Relaxed crystal structures

Mg3ZnN (Pm-3m), relaxed in r2SCAN:
{"group": "Pm-3m", "cell": {"a": 4.248}, "sites": [["Mg", "3c", 0, 0.5, 0.5], ["Zn", "1a", 0, 0, 0], ["N", "1b", 0.5, 0.5, 0.5]]}

Pt3InN (Pm-3m), relaxed in r2SCAN:
{"group": "Pm-3m", "cell": {"a": 4.229}, "sites": [["Pt", "3c", 0, 0.5, 0.5], ["In", "1a", 0, 0, 0], ["N", "1b", 0.5, 0.5, 0.5]]}

Ir3InN (Pm-3m), relaxed in r2SCAN:
{"group": "Pm-3m", "cell": {"a": 4.132}, "sites": [["Ir", "3c", 0, 0.5, 0.5], ["In", "1a", 0, 0, 0], ["N", "1b", 0.5, 0.5, 0.5]]}

Ni3PtN (Pm-3m), relaxed in PBEsol:
{"group": "Pm-3m", "cell": {"a": 3.747}, "sites": [["Ni", "3c", 0, 0.5, 0.5], ["Pt", "1a", 0, 0, 0], ["N", "1b", 0.5, 0.5, 0.5]]}

Ni3IrN (Pm-3m), relaxed in r2SCAN:
{"group": "Pm-3m", "cell": {"a": 3.746}, "sites": [["Ni", "3c", 0, 0.5, 0.5], ["Ir", "1a", 0, 0, 0], ["N", "1b", 0.5, 0.5, 0.5]]}

Pd3AuN (Pm-3m), relaxed in r2SCAN:
{"group": "Pm-3m", "cell": {"a": 4.129}, "sites": [["Pd", "3c", 0, 0.5, 0.5], ["Au", "1a", 0, 0, 0], ["N", "1b", 0.5, 0.5, 0.5]]}

Pd3AuB (Pm-3m), relaxed in r2SCAN:
{"group": "Pm-3m", "cell": {"a": 4.161}, "sites": [["Pd", "3c", 0, 0.5, 0.5], ["Au", "1a", 0, 0, 0], ["B", "1b", 0.5, 0.5, 0.5]]}

PtCu3N (Pm-3m), relaxed in r2SCAN:
{"group": "Pm-3m", "cell": {"a": 3.849}, "sites": [["Cu", "3c", 0, 0.5, 0.5], ["Pt", "1a", 0, 0, 0], ["N", "1b", 0.5, 0.5, 0.5]]}

Ni3GeN (Pm-3m), relaxed in r2SCAN:
{"group": "Pm-3m", "cell": {"a": 3.781}, "sites": [["Ni", "3c", 0, 0.5, 0.5], ["Ge", "1a", 0, 0, 0], ["N", "1b", 0.5, 0.5, 0.5]]}

Mo3PtN (Pm-3m), relaxed in r2SCAN:
{"group": "Pm-3m", "cell": {"a": 4.079}, "sites": [["Mo", "3c", 0, 0.5, 0.5], ["Pt", "1a", 0, 0, 0], ["N", "1b", 0.5, 0.5, 0.5]]}

Ni3AuN (Pm-3m), relaxed in PBEsol:
{"group": "Pm-3m", "cell": {"a": 3.778}, "sites": [["Ni", "3c", 0, 0.5, 0.5], ["Au", "1a", 0, 0, 0], ["N", "1b", 0.5, 0.5, 0.5]]}

Ni3AuN (Cmcm), relaxed in r2SCAN:
{"group": "Cmcm", "cell": {"a": 2.804, "b": 11.731, "c": 7.009}, "sites": [["Au", "4c", 0, 0.2593, 0.25], ["N", "4a", 0, 0, 0], ["Ni", "4c", 0, 0.9533, 0.25], ["Ni", "8f", 0, 0.6023, 0.063]]}

Ni3AuN (P63/mmc), relaxed in r2SCAN:
{"group": "P6_3/mmc", "cell": {"a": 5.344, "c": 8.992}, "sites": [["Au", "2a", 0, 0, 0], ["Au", "2c", "1/3", "2/3", 0.25], ["N", "4f", "1/3", "2/3", 0.613], ["Ni", "6g", 0.5, 0, 0], ["Ni", "6h", 0.8286, 0.6572, 0.25]]}
